Relaxed surfaces of SrAu2Bi2Cs2 (I41/amd)

Miller indices refer to the conventional cell with roughly a = 6.0 Å, c = 29.7 Å. A slab's termination, or an adsorbate's site, needn't be the most stable one. Unless it was free, the lattice is the bulk crystal's, which may come from another functional.

A (103) slab (12 Au, 12 Bi, 12 Cs and 6 Sr atoms), relaxed in r2SCAN+rVV10 with the first 18 atoms held:
42
Lattice="6.129 0 0 -3.0645 17.1407 0 0 0 31.261" pbc="T T F"
Cs 4.597 5.464 12.707
Cs 1.532 11.206 12.725
Sr -1.532 16.906 12.716
Au 1.532 3.639 13.363
Cs 4.597 1.814 14.018
Sr 1.532 7.514 14.009
Cs -1.532 13.213 14
Bi -1.532 8.66 14.738
Au 1.532 1.996 15.949
Bi 1.532 4.724 15.868
Au 0 10.566 15.949
Au 3.065 10.566 15.949
Bi -1.532 16.408 16.031
Bi 1.532 12.472 17.161
Cs 4.597 2.177 17.88
Cs 1.532 7.919 17.898
Sr -1.532 13.618 17.889
Au 1.532 0.352 18.536
Cs 4.597 8.336 8.522
Au 1.532 9.833 8.539
Cs -1.532 16.888 8.459
Sr 1.532 12.717 8.753
Bi -1.532 12.254 10.122
Bi 1.532 7.988 10.82
Bi 1.532 2.599 10.867
Au -0.059 14.517 10.861
Au 3.124 14.517 10.861
Au 1.532 5.329 10.984
Bi 1.532 16.753 10.98
Cs -1.532 9.811 18.999
Sr 1.532 4.018 19.211
Cs 1.532 15.742 19.396
Bi 4.597 5.738 19.511
Bi 1.532 1.176 21.12
Bi -1.532 12.855 21.165
Au -1.532 15.573 21.198
Au -0.031 7.198 21.321
Au 3.096 7.198 21.321
Sr -1.532 9.821 22.658
Cs 1.532 14.113 23.094
Bi 1.532 8.541 23.168
Cs 1.532 4.548 23.261

A (001) slab (8 Au, 8 Bi, 8 Cs and 4 Sr atoms), relaxed in r2SCAN+rVV10 with the first 10 atoms held:
28
Lattice="8.6677 0 0 0 8.6677 0 0 0 30.8466" pbc="T T F"
Cs 5.417 1.083 12.995
Cs 1.083 5.417 12.995
Bi 1.083 1.083 14.065
Bi 5.417 5.417 14.065
Sr 7.584 3.25 15.423
Sr 3.25 7.584 15.423
Bi 5.417 1.083 16.781
Bi 1.083 5.417 16.781
Cs 1.083 1.083 17.851
Cs 5.417 5.417 17.851
Sr 5.417 5.417 8.992
Bi 7.644 3.176 9.542
Bi 3.191 7.658 9.542
Cs 2.859 2.871 10.304
Cs 7.975 7.964 10.304
Au 6.42 4.403 11.716
Au 4.415 6.431 11.716
Au 8.45 2.378 12.075
Au 2.385 8.456 12.075
Au 8.45 4.122 18.771
Au 2.385 6.712 18.771
Au 4.415 0.07 19.131
Au 6.42 2.097 19.131
Cs 2.859 3.63 20.542
Cs 7.975 7.204 20.542
Bi 7.644 3.324 21.305
Bi 3.191 7.51 21.305
Sr 5.417 1.083 21.854
